Relaxed structures from a DFT study of an adlayer of NH2 on Ir(111)

They can include metastable forms and reference structures, such as a clean host or a free molecule. Learned potentials proposed many of the starting structures, and made any amorphous part.

A slab (H26Ir96N13), relaxed in rev-vdW-DF2 with the first 64 atoms held:
135
Lattice="10.9144 0 0 -5.4572 9.4522 0 0 0 27.5" pbc="T T F"
Ir 1.364 0.788 6
Ir 4.093 0.788 6
Ir 6.822 0.788 6
Ir 9.55 0.788 6
Ir 0 3.151 6
Ir 2.729 3.151 6
Ir 5.457 3.151 6
Ir 8.186 3.151 6
Ir -1.364 5.514 6
Ir 1.364 5.514 6
Ir 4.093 5.514 6
Ir 6.822 5.514 6
Ir -2.729 7.877 6
Ir 0 7.877 6
Ir 2.729 7.877 6
Ir 5.457 7.877 6
Ir 0 0 8.228
Ir 2.729 0 8.228
Ir 5.457 0 8.228
Ir 8.186 0 8.228
Ir -1.364 2.363 8.228
Ir 1.364 2.363 8.228
Ir 4.093 2.363 8.228
Ir 6.822 2.363 8.228
Ir -2.729 4.726 8.228
Ir 0 4.726 8.228
Ir 2.729 4.726 8.228
Ir 5.457 4.726 8.228
Ir -4.093 7.089 8.228
Ir -1.364 7.089 8.228
Ir 1.364 7.089 8.228
Ir 4.093 7.089 8.228
Ir 0 1.575 10.456
Ir 2.729 1.575 10.456
Ir 5.457 1.575 10.456
Ir 8.186 1.575 10.456
Ir -1.364 3.938 10.456
Ir 1.364 3.938 10.456
Ir 4.093 3.938 10.456
Ir 6.822 3.938 10.456
Ir -2.729 6.301 10.456
Ir 0 6.301 10.456
Ir 2.729 6.301 10.456
Ir 5.457 6.301 10.456
Ir -4.093 8.665 10.456
Ir -1.364 8.665 10.456
Ir 1.364 8.665 10.456
Ir 4.093 8.665 10.456
Ir 1.364 0.788 12.684
Ir 4.093 0.788 12.684
Ir 6.822 0.788 12.684
Ir 9.55 0.788 12.684
Ir 0 3.151 12.684
Ir 2.729 3.151 12.684
Ir 5.457 3.151 12.684
Ir 8.186 3.151 12.684
Ir -1.364 5.514 12.684
Ir 1.364 5.514 12.684
Ir 4.093 5.514 12.684
Ir 6.822 5.514 12.684
Ir -2.729 7.877 12.684
Ir 0 7.877 12.684
Ir 2.729 7.877 12.684
Ir 5.457 7.877 12.684
Ir 2.701 0.023 14.907
Ir 9.526 2.337 14.917
Ir 1.328 2.372 14.911
Ir 4.105 2.357 14.877
Ir 6.813 2.356 14.933
Ir -0.016 4.715 14.897
Ir 8.157 4.727 14.895
Ir 1.398 7.044 14.927
Ir -4.09 7.094 14.947
Ir -1.363 7.112 14.857
Ir 0.042 9.428 14.86
Ir 2.754 9.417 14.941
Ir 2.748 4.706 14.981
Ir 5.447 4.712 14.975
Ir 4.12 7.068 14.962
Ir -5.457 9.45 14.961
Ir 2.681 1.638 17.042
Ir -1.408 3.942 17.045
Ir -1.342 8.731 17.011
Ir 5.477 1.451 17.057
Ir 8.151 1.49 17.114
Ir 1.246 4 17.102
Ir -0.04 6.329 17.058
Ir 5.544 6.323 17.142
Ir -2.653 6.402 17.079
Ir 1.418 8.558 17.117
Ir -0.015 1.586 17.165
Ir 2.774 6.226 17.177
Ir 4.114 8.637 17.166
Ir -4.035 8.72 17.164
Ir 4.178 3.846 17.333
Ir 6.892 3.938 17.262
N 4.702 0.327 18.699
N 8.349 3.957 18.749
N 3.164 2.688 18.751
N 5.576 3.79 18.817
N -1.282 6.468 18.77
N 1.015 4.111 19.128
N 8.002 1.45 19.155
N -0.067 1.728 19.171
N 2.964 6.065 19.175
N 5.839 6.283 19.203
N 1.255 8.33 19.168
N 4.104 8.642 19.174
N -3.857 8.849 19.227
H 0.025 9.201 19.208
H 3.924 0.625 19.288
H 8.287 3.025 19.269
H 2.431 3.244 19.257
H -2.663 4.783 19.343
H -1.18 7.346 19.288
H 8.577 0.618 19.445
H 3.857 2.309 19.402
H 5.641 2.929 19.37
H 0.506 3.21 19.403
H 5.589 4.702 19.375
H 0.474 4.922 19.442
H -1.203 5.677 19.416
H 6.852 6.256 19.374
H 1.215 7.335 19.406
H 2.122 0.252 19.454
H 7.039 1.269 19.457
H -1.018 1.798 19.543
H 2.329 5.332 19.541
H 3.917 5.807 19.461
H 3.692 7.757 19.527
H 5.057 8.797 19.539
H 0.422 0.965 19.65
H 5.538 7.167 19.617
H -3.277 8.083 19.586
H 2.111 8.66 19.617

A slab (H26Ir96N13), relaxed in rev-vdW-DF2 with the first 64 atoms held:
135
Lattice="10.9144 0 0 -5.4572 9.4522 0 0 0 27.5" pbc="T T F"
Ir 1.364 0.788 6
Ir 4.093 0.788 6
Ir 6.822 0.788 6
Ir 9.55 0.788 6
Ir 0 3.151 6
Ir 2.729 3.151 6
Ir 5.457 3.151 6
Ir 8.186 3.151 6
Ir -1.364 5.514 6
Ir 1.364 5.514 6
Ir 4.093 5.514 6
Ir 6.822 5.514 6
Ir -2.729 7.877 6
Ir 0 7.877 6
Ir 2.729 7.877 6
Ir 5.457 7.877 6
Ir 0 0 8.228
Ir 2.729 0 8.228
Ir 5.457 0 8.228
Ir 8.186 0 8.228
Ir -1.364 2.363 8.228
Ir 1.364 2.363 8.228
Ir 4.093 2.363 8.228
Ir 6.822 2.363 8.228
Ir -2.729 4.726 8.228
Ir 0 4.726 8.228
Ir 2.729 4.726 8.228
Ir 5.457 4.726 8.228
Ir -4.093 7.089 8.228
Ir -1.364 7.089 8.228
Ir 1.364 7.089 8.228
Ir 4.093 7.089 8.228
Ir 0 1.575 10.456
Ir 2.729 1.575 10.456
Ir 5.457 1.575 10.456
Ir 8.186 1.575 10.456
Ir -1.364 3.938 10.456
Ir 1.364 3.938 10.456
Ir 4.093 3.938 10.456
Ir 6.822 3.938 10.456
Ir -2.729 6.301 10.456
Ir 0 6.301 10.456
Ir 2.729 6.301 10.456
Ir 5.457 6.301 10.456
Ir -4.093 8.665 10.456
Ir -1.364 8.665 10.456
Ir 1.364 8.665 10.456
Ir 4.093 8.665 10.456
Ir 1.364 0.788 12.684
Ir 4.093 0.788 12.684
Ir 6.822 0.788 12.684
Ir 9.55 0.788 12.684
Ir 0 3.151 12.684
Ir 2.729 3.151 12.684
Ir 5.457 3.151 12.684
Ir 8.186 3.151 12.684
Ir -1.364 5.514 12.684
Ir 1.364 5.514 12.684
Ir 4.093 5.514 12.684
Ir 6.822 5.514 12.684
Ir -2.729 7.877 12.684
Ir 0 7.877 12.684
Ir 2.729 7.877 12.684
Ir 5.457 7.877 12.684
Ir -1.348 7.08 14.847
Ir 1.385 2.33 14.938
Ir 4.121 2.391 14.907
Ir 6.794 2.381 14.901
Ir 0.038 4.669 14.879
Ir 2.751 4.723 14.932
Ir 8.2 4.696 14.877
Ir 5.456 4.755 14.94
Ir -4.107 7.112 14.87
Ir 1.382 7.058 14.902
Ir -2.712 9.433 14.925
Ir 2.715 9.432 14.914
Ir -0.023 9.45 14.913
Ir 9.552 2.351 14.956
Ir 4.097 7.087 14.96
Ir -5.446 9.447 14.989
Ir -2.741 6.276 16.918
Ir 2.847 1.593 17.047
Ir 8.066 1.565 17.025
Ir 0.01 6.214 17
Ir 1.446 3.878 17.123
Ir 4.15 4.024 17.148
Ir 6.878 4.031 17.126
Ir 1.332 8.614 17.053
Ir 4.012 8.67 17.14
Ir 2.7 6.309 17.169
Ir 5.482 6.367 17.155
Ir -0.082 1.571 17.274
Ir 5.457 1.647 17.324
Ir -1.323 3.945 17.28
Ir -1.293 8.558 17.252
Ir -4.061 8.734 17.277
N -0.686 5.375 18.749
N 0.719 0.453 18.794
N 3.94 1.556 18.799
N 6.954 1.598 18.794
N -0.984 2.632 18.822
N -2.709 8.211 18.779
N 0.153 8.451 18.799
N 1.466 3.696 19.202
N 4.233 4.073 19.196
N 7.096 4.199 19.187
N 2.538 6.372 19.23
N 5.664 6.544 19.192
H -2.84 7.274 19.181
N 3.911 8.866 19.221
H 10.756 0.027 19.316
H 9.139 2.166 19.27
H 3.929 2.487 19.314
H 6.929 2.518 19.318
H 0.044 4.887 19.319
H -1.412 5.82 19.316
H 0.129 7.551 19.289
H 3.964 0.745 19.424
H 6.943 0.774 19.4
H 1.464 0.874 19.365
H 1.368 2.696 19.407
H 6.677 5.127 19.447
H 8.6 0.024 19.509
H -0.336 3.034 19.514
H 2.434 3.86 19.52
H 5.205 4.007 19.524
H 8.086 4.231 19.455
H 3.853 4.967 19.532
H 2.098 7.261 19.482
H 5.954 7.487 19.463
H 0.072 9.216 19.479
H 1.888 5.648 19.561
H 4.737 6.411 19.615
H -2.727 8.881 19.563
H 3.75 7.954 19.655

A slab (H26Ir96N13), relaxed in rev-vdW-DF2 with the first 64 atoms held:
135
Lattice="10.9144 0 0 -5.4572 9.4522 0 0 0 27.5" pbc="T T F"
Ir 1.364 0.788 6
Ir 4.093 0.788 6
Ir 6.822 0.788 6
Ir 9.55 0.788 6
Ir 0 3.151 6
Ir 2.729 3.151 6
Ir 5.457 3.151 6
Ir 8.186 3.151 6
Ir -1.364 5.514 6
Ir 1.364 5.514 6
Ir 4.093 5.514 6
Ir 6.822 5.514 6
Ir -2.729 7.877 6
Ir 0 7.877 6
Ir 2.729 7.877 6
Ir 5.457 7.877 6
Ir 0 0 8.228
Ir 2.729 0 8.228
Ir 5.457 0 8.228
Ir 8.186 0 8.228
Ir -1.364 2.363 8.228
Ir 1.364 2.363 8.228
Ir 4.093 2.363 8.228
Ir 6.822 2.363 8.228
Ir -2.729 4.726 8.228
Ir 0 4.726 8.228
Ir 2.729 4.726 8.228
Ir 5.457 4.726 8.228
Ir -4.093 7.089 8.228
Ir -1.364 7.089 8.228
Ir 1.364 7.089 8.228
Ir 4.093 7.089 8.228
Ir 0 1.575 10.456
Ir 2.729 1.575 10.456
Ir 5.457 1.575 10.456
Ir 8.186 1.575 10.456
Ir -1.364 3.938 10.456
Ir 1.364 3.938 10.456
Ir 4.093 3.938 10.456
Ir 6.822 3.938 10.456
Ir -2.729 6.301 10.456
Ir 0 6.301 10.456
Ir 2.729 6.301 10.456
Ir 5.457 6.301 10.456
Ir -4.093 8.665 10.456
Ir -1.364 8.665 10.456
Ir 1.364 8.665 10.456
Ir 4.093 8.665 10.456
Ir 1.364 0.788 12.684
Ir 4.093 0.788 12.684
Ir 6.822 0.788 12.684
Ir 9.55 0.788 12.684
Ir 0 3.151 12.684
Ir 2.729 3.151 12.684
Ir 5.457 3.151 12.684
Ir 8.186 3.151 12.684
Ir -1.364 5.514 12.684
Ir 1.364 5.514 12.684
Ir 4.093 5.514 12.684
Ir 6.822 5.514 12.684
Ir -2.729 7.877 12.684
Ir 0 7.877 12.684
Ir 2.729 7.877 12.684
Ir 5.457 7.877 12.684
Ir 2.721 0.011 14.905
Ir 9.527 2.336 14.914
Ir 1.342 2.368 14.889
Ir 4.119 2.354 14.871
Ir 6.818 2.355 14.937
Ir -0.03 4.719 14.86
Ir 2.76 4.72 14.918
Ir 8.145 4.735 14.888
Ir -4.089 7.101 14.94
Ir -1.337 7.097 14.891
Ir 0.055 9.417 14.869
Ir 0.006 0.007 14.955
Ir 5.441 4.709 14.987
Ir 1.386 7.04 14.965
Ir 4.124 7.084 14.97
Ir 2.76 9.426 14.953
Ir 2.701 1.632 17.007
Ir -1.44 3.938 17.014
Ir 1.295 4 16.99
Ir -1.31 8.725 17.019
Ir 5.486 1.46 17.065
Ir 8.175 1.506 17.128
Ir -2.683 6.416 17.066
Ir 5.552 6.35 17.15
Ir 1.431 8.573 17.138
Ir 0.02 1.642 17.163
Ir 2.828 6.255 17.163
Ir -4.03 8.741 17.162
Ir 4.134 8.665 17.183
Ir 4.143 3.856 17.309
Ir 6.866 3.946 17.273
Ir -0.049 6.263 17.352
N 4.723 0.353 18.713
N 8.341 4.001 18.739
N 0.673 4.893 18.742
N 2.998 2.703 18.76
N 5.519 3.81 18.818
N -1.482 6.608 18.847
N 8.083 1.529 19.166
N 0.142 2.001 19.187
H 2.091 2.939 19.201
H -0.01 4.315 19.246
N 2.975 5.971 19.224
N 5.858 6.318 19.213
N 1.331 8.378 19.197
N 4.21 8.785 19.2
N -3.853 8.9 19.221
H 0.027 9.234 19.233
H 3.951 0.683 19.296
H 8.291 3.052 19.26
H -2.668 4.832 19.324
H -1.377 7.528 19.285
H 5.57 2.947 19.372
H 5.53 4.719 19.374
H 3.17 4.97 19.363
H 1.391 5.327 19.36
H 6.867 6.246 19.384
H 2.114 0.307 19.456
H 8.741 0.765 19.475
H 7.139 1.311 19.503
H -0.798 2.196 19.547
H 3.66 2.387 19.479
H 1.467 7.399 19.474
H 5.19 8.901 19.519
H -1.343 5.893 19.571
H 3.85 6.368 19.58
H 5.62 7.237 19.594
H -3.291 8.132 19.602
H 2.115 8.877 19.617
H 0.44 1.145 19.666
H 3.759 8.013 19.691

A slab (H28Ir96N14), relaxed in rev-vdW-DF2 with the first 64 atoms held:
138
Lattice="10.9144 0 0 -5.4572 9.4522 0 0 0 27.5" pbc="T T F"
Ir 1.364 0.788 6
Ir 4.093 0.788 6
Ir 6.822 0.788 6
Ir 9.55 0.788 6
Ir 0 3.151 6
Ir 2.729 3.151 6
Ir 5.457 3.151 6
Ir 8.186 3.151 6
Ir -1.364 5.514 6
Ir 1.364 5.514 6
Ir 4.093 5.514 6
Ir 6.822 5.514 6
Ir -2.729 7.877 6
Ir 0 7.877 6
Ir 2.729 7.877 6
Ir 5.457 7.877 6
Ir 0 0 8.228
Ir 2.729 0 8.228
Ir 5.457 0 8.228
Ir 8.186 0 8.228
Ir -1.364 2.363 8.228
Ir 1.364 2.363 8.228
Ir 4.093 2.363 8.228
Ir 6.822 2.363 8.228
Ir -2.729 4.726 8.228
Ir 0 4.726 8.228
Ir 2.729 4.726 8.228
Ir 5.457 4.726 8.228
Ir -4.093 7.089 8.228
Ir -1.364 7.089 8.228
Ir 1.364 7.089 8.228
Ir 4.093 7.089 8.228
Ir 0 1.575 10.456
Ir 2.729 1.575 10.456
Ir 5.457 1.575 10.456
Ir 8.186 1.575 10.456
Ir -1.364 3.938 10.456
Ir 1.364 3.938 10.456
Ir 4.093 3.938 10.456
Ir 6.822 3.938 10.456
Ir -2.729 6.301 10.456
Ir 0 6.301 10.456
Ir 2.729 6.301 10.456
Ir 5.457 6.301 10.456
Ir -4.093 8.665 10.456
Ir -1.364 8.665 10.456
Ir 1.364 8.665 10.456
Ir 4.093 8.665 10.456
Ir 1.364 0.788 12.684
Ir 4.093 0.788 12.684
Ir 6.822 0.788 12.684
Ir 9.55 0.788 12.684
Ir 0 3.151 12.684
Ir 2.729 3.151 12.684
Ir 5.457 3.151 12.684
Ir 8.186 3.151 12.684
Ir -1.364 5.514 12.684
Ir 1.364 5.514 12.684
Ir 4.093 5.514 12.684
Ir 6.822 5.514 12.684
Ir -2.729 7.877 12.684
Ir 0 7.877 12.684
Ir 2.729 7.877 12.684
Ir 5.457 7.877 12.684
Ir 5.442 0.026 14.92
Ir 8.211 0.011 14.87
Ir 1.378 2.343 14.93
Ir 9.551 2.336 14.87
Ir 4.072 2.381 14.943
Ir 6.81 2.368 14.927
Ir -0.007 4.711 14.904
Ir 8.164 4.71 14.901
Ir -4.074 7.07 14.938
Ir -1.363 7.072 14.928
Ir 1.369 7.119 14.895
Ir -2.709 9.435 14.928
Ir 5.483 9.403 14.906
Ir 2.702 4.746 14.965
Ir 5.43 4.73 14.951
Ir 4.091 7.078 14.966
Ir 0.036 1.494 17.032
Ir -1.389 3.874 17.031
Ir 1.417 8.768 17.018
Ir 2.706 1.579 17.147
Ir 5.381 1.609 17.112
Ir 1.29 3.872 17.121
Ir 6.757 3.933 17.119
Ir -2.632 6.244 17.144
Ir 0.032 6.28 17.051
Ir 5.52 6.256 17.119
Ir -3.976 8.583 17.116
Ir -1.289 8.633 17.134
Ir 4.036 3.968 17.167
Ir 8.178 1.591 17.26
Ir 2.703 6.395 17.335
Ir 4.238 8.655 17.278
N 7.447 0.321 18.736
N 9.007 2.857 18.725
N 10.413 0.498 18.762
N 1.161 6.338 18.76
N 3.519 7.498 18.815
N 5.331 1.589 19.124
N 6.77 3.894 19.149
N 5.601 6.256 19.142
N -3.864 8.571 19.14
H 6.594 0.724 19.235
N 2.694 1.558 19.16
N 0.932 3.797 19.192
N 3.899 4.155 19.204
N -2.447 6.02 19.183
N -1.107 8.489 19.159
H 0.336 0.068 19.252
H -1.113 2.508 19.26
H 8.179 3.152 19.306
H -0.016 4.164 19.341
H 4.396 7.112 19.311
H 1.135 7.215 19.289
H 8.177 0.003 19.375
H 9.7 0.842 19.41
H 4.312 1.539 19.422
H 7.358 4.702 19.449
H -1.643 5.422 19.405
H 1.224 5.503 19.374
H 4.977 5.463 19.446
H -0.587 7.654 19.427
H -2.862 8.527 19.431
H 5.867 2.373 19.523
H 0.863 2.817 19.489
H 5.834 4.072 19.516
H 2.946 4.408 19.493
H 6.562 6.109 19.473
H -4.407 7.794 19.534
H 2.812 7.852 19.463
H -0.622 9.31 19.548
H 2.113 0.805 19.556
H 2.469 2.457 19.577
H -2.261 6.92 19.634
H 4.107 3.265 19.66

A slab (H28Ir96N14), relaxed in rev-vdW-DF2 with the first 64 atoms held:
138
Lattice="10.9144 0 0 -5.4572 9.4522 0 0 0 27.5" pbc="T T F"
Ir 1.364 0.788 6
Ir 4.093 0.788 6
Ir 6.822 0.788 6
Ir 9.55 0.788 6
Ir 0 3.151 6
Ir 2.729 3.151 6
Ir 5.457 3.151 6
Ir 8.186 3.151 6
Ir -1.364 5.514 6
Ir 1.364 5.514 6
Ir 4.093 5.514 6
Ir 6.822 5.514 6
Ir -2.729 7.877 6
Ir 0 7.877 6
Ir 2.729 7.877 6
Ir 5.457 7.877 6
Ir 0 0 8.228
Ir 2.729 0 8.228
Ir 5.457 0 8.228
Ir 8.186 0 8.228
Ir -1.364 2.363 8.228
Ir 1.364 2.363 8.228
Ir 4.093 2.363 8.228
Ir 6.822 2.363 8.228
Ir -2.729 4.726 8.228
Ir 0 4.726 8.228
Ir 2.729 4.726 8.228
Ir 5.457 4.726 8.228
Ir -4.093 7.089 8.228
Ir -1.364 7.089 8.228
Ir 1.364 7.089 8.228
Ir 4.093 7.089 8.228
Ir 0 1.575 10.456
Ir 2.729 1.575 10.456
Ir 5.457 1.575 10.456
Ir 8.186 1.575 10.456
Ir -1.364 3.938 10.456
Ir 1.364 3.938 10.456
Ir 4.093 3.938 10.456
Ir 6.822 3.938 10.456
Ir -2.729 6.301 10.456
Ir 0 6.301 10.456
Ir 2.729 6.301 10.456
Ir 5.457 6.301 10.456
Ir -4.093 8.665 10.456
Ir -1.364 8.665 10.456
Ir 1.364 8.665 10.456
Ir 4.093 8.665 10.456
Ir 1.364 0.788 12.684
Ir 4.093 0.788 12.684
Ir 6.822 0.788 12.684
Ir 9.55 0.788 12.684
Ir 0 3.151 12.684
Ir 2.729 3.151 12.684
Ir 5.457 3.151 12.684
Ir 8.186 3.151 12.684
Ir -1.364 5.514 12.684
Ir 1.364 5.514 12.684
Ir 4.093 5.514 12.684
Ir 6.822 5.514 12.684
Ir -2.729 7.877 12.684
Ir 0 7.877 12.684
Ir 2.729 7.877 12.684
Ir 5.457 7.877 12.684
Ir 5.458 0.042 14.898
Ir 1.378 2.339 14.915
Ir 9.547 2.331 14.869
Ir 4.078 2.392 14.939
Ir 6.816 2.374 14.933
Ir -0.005 4.7 14.889
Ir 8.164 4.714 14.896
Ir -4.076 7.066 14.928
Ir -1.355 7.063 14.907
Ir 1.371 7.12 14.895
Ir -2.719 9.442 14.901
Ir 5.472 9.398 14.9
Ir 2.703 4.747 14.965
Ir 5.432 4.738 14.953
Ir 4.084 7.081 14.967
Ir 2.717 9.447 14.958
Ir 0.045 1.485 17.02
Ir -1.376 3.899 17.026
Ir 0.05 6.234 17.037
Ir -1.342 8.65 17.028
Ir 2.713 1.574 17.136
Ir 5.384 1.653 17.118
Ir 1.293 3.838 17.108
Ir 6.768 3.954 17.123
Ir -2.616 6.261 17.148
Ir 5.527 6.272 17.124
Ir -3.966 8.588 17.099
Ir 8.21 1.615 17.233
Ir 4.04 3.981 17.169
Ir 2.722 6.399 17.322
Ir 4.226 8.659 17.267
Ir 1.293 8.788 17.251
N 9.025 2.87 18.707
N 1.222 6.199 18.746
N 7.56 0.454 18.778
N 10.454 0.481 18.752
N 3.505 7.516 18.814
N -0.305 8.506 18.753
N 5.341 1.624 19.149
H 0.372 0.043 19.238
N 2.718 1.554 19.165
H -1.099 2.503 19.236
N 0.936 3.706 19.186
N 6.814 3.937 19.16
N 3.914 4.176 19.21
N -2.358 6.084 19.202
N 5.6 6.292 19.153
N -3.782 8.587 19.153
H 6.746 0.875 19.302
H 8.198 3.163 19.292
H -0.012 4.067 19.348
H 1.295 5.331 19.313
H 1.205 7.034 19.338
H 4.386 7.144 19.319
H -0.441 7.639 19.275
H -0.281 9.363 19.339
H 8.286 0.08 19.392
H 9.767 0.845 19.418
H 4.326 1.534 19.444
H -1.524 5.525 19.413
H 4.975 5.494 19.443
H -2.804 8.64 19.444
H 2.558 2.485 19.542
H 0.89 2.724 19.471
H 5.886 4.122 19.543
H 2.958 4.402 19.509
H 7.413 4.737 19.451
H 6.551 6.119 19.492
H 2.788 7.873 19.452
H 2.045 0.889 19.563
H 5.841 2.425 19.552
H -4.234 7.763 19.555
H 4.155 3.296 19.668
H -2.239 6.978 19.683

A slab (H28Ir96N14), relaxed in rev-vdW-DF2 with the first 64 atoms held:
138
Lattice="10.9144 0 0 -5.4572 9.4522 0 0 0 27.5" pbc="T T F"
Ir 1.364 0.788 6
Ir 4.093 0.788 6
Ir 6.822 0.788 6
Ir 9.55 0.788 6
Ir 0 3.151 6
Ir 2.729 3.151 6
Ir 5.457 3.151 6
Ir 8.186 3.151 6
Ir -1.364 5.514 6
Ir 1.364 5.514 6
Ir 4.093 5.514 6
Ir 6.822 5.514 6
Ir -2.729 7.877 6
Ir 0 7.877 6
Ir 2.729 7.877 6
Ir 5.457 7.877 6
Ir 0 0 8.228
Ir 2.729 0 8.228
Ir 5.457 0 8.228
Ir 8.186 0 8.228
Ir -1.364 2.363 8.228
Ir 1.364 2.363 8.228
Ir 4.093 2.363 8.228
Ir 6.822 2.363 8.228
Ir -2.729 4.726 8.228
Ir 0 4.726 8.228
Ir 2.729 4.726 8.228
Ir 5.457 4.726 8.228
Ir -4.093 7.089 8.228
Ir -1.364 7.089 8.228
Ir 1.364 7.089 8.228
Ir 4.093 7.089 8.228
Ir 0 1.575 10.456
Ir 2.729 1.575 10.456
Ir 5.457 1.575 10.456
Ir 8.186 1.575 10.456
Ir -1.364 3.938 10.456
Ir 1.364 3.938 10.456
Ir 4.093 3.938 10.456
Ir 6.822 3.938 10.456
Ir -2.729 6.301 10.456
Ir 0 6.301 10.456
Ir 2.729 6.301 10.456
Ir 5.457 6.301 10.456
Ir -4.093 8.665 10.456
Ir -1.364 8.665 10.456
Ir 1.364 8.665 10.456
Ir 4.093 8.665 10.456
Ir 1.364 0.788 12.684
Ir 4.093 0.788 12.684
Ir 6.822 0.788 12.684
Ir 9.55 0.788 12.684
Ir 0 3.151 12.684
Ir 2.729 3.151 12.684
Ir 5.457 3.151 12.684
Ir 8.186 3.151 12.684
Ir -1.364 5.514 12.684
Ir 1.364 5.514 12.684
Ir 4.093 5.514 12.684
Ir 6.822 5.514 12.684
Ir -2.729 7.877 12.684
Ir 0 7.877 12.684
Ir 2.729 7.877 12.684
Ir 5.457 7.877 12.684
Ir 2.755 0.012 14.886
Ir 5.43 0.028 14.936
Ir 8.203 0.012 14.876
Ir 9.553 2.331 14.868
Ir 1.372 2.369 14.93
Ir 4.088 2.387 14.948
Ir 6.81 2.366 14.942
Ir -0.008 4.717 14.901
Ir 8.171 4.7 14.892
Ir -4.056 7.053 14.903
Ir -1.35 7.099 14.925
Ir 1.367 7.131 14.895
Ir 5.474 9.405 14.89
Ir 5.43 4.734 14.956
Ir 2.706 4.752 14.97
Ir 4.1 7.086 14.966
Ir 0.062 1.478 17.035
Ir -1.38 3.85 17.025
Ir 0.044 6.275 17.029
Ir -3.96 8.615 17.001
Ir 1.38 8.777 17.028
Ir 2.71 1.612 17.134
Ir 5.363 1.617 17.143
Ir 1.293 3.876 17.14
Ir 6.772 3.949 17.133
Ir -2.611 6.205 17.11
Ir 5.551 6.284 17.122
Ir 8.206 1.579 17.249
Ir 4.052 3.99 17.182
Ir 4.26 8.642 17.246
Ir 2.695 6.404 17.332
Ir -1.311 8.591 17.516
N 7.477 0.351 18.72
N 9.013 2.813 18.737
N 1.15 6.392 18.717
N 10.527 0.38 18.811
N 3.5 7.499 18.804
N -2.989 8.533 18.76
H 6.678 0.799 19.244
N 2.524 1.594 19.203
N 5.327 1.636 19.18
N 0.911 3.917 19.204
N 6.774 3.957 19.179
N 3.947 4.228 19.229
N -2.231 6.001 19.175
N 5.687 6.455 19.164
H 0.823 7.268 19.218
H -1.114 2.449 19.276
H 8.175 3.123 19.304
H -0.071 4.185 19.327
H 1.193 5.529 19.312
H 4.417 7.167 19.297
H -2.996 7.654 19.3
H -5.138 9.262 19.289
H -2.882 9.402 19.333
H 2.745 9.439 19.337
H 1.528 1.438 19.4
H -1.98 5.026 19.366
H -1.352 6.492 19.375
H 2.762 7.817 19.437
N -0.484 8.388 19.445
H 9.832 0.694 19.498
H 2.711 2.544 19.528
H 5.799 4.09 19.47
H 3.035 4.584 19.533
H 7.233 4.805 19.517
H 5.186 5.621 19.527
H 6.643 6.471 19.53
H 4.38 1.503 19.557
H 5.821 2.437 19.583
H 1.01 3.032 19.7
H 4.117 3.353 19.731
H -0.164 9.337 19.688
H -1.239 8.207 20.119
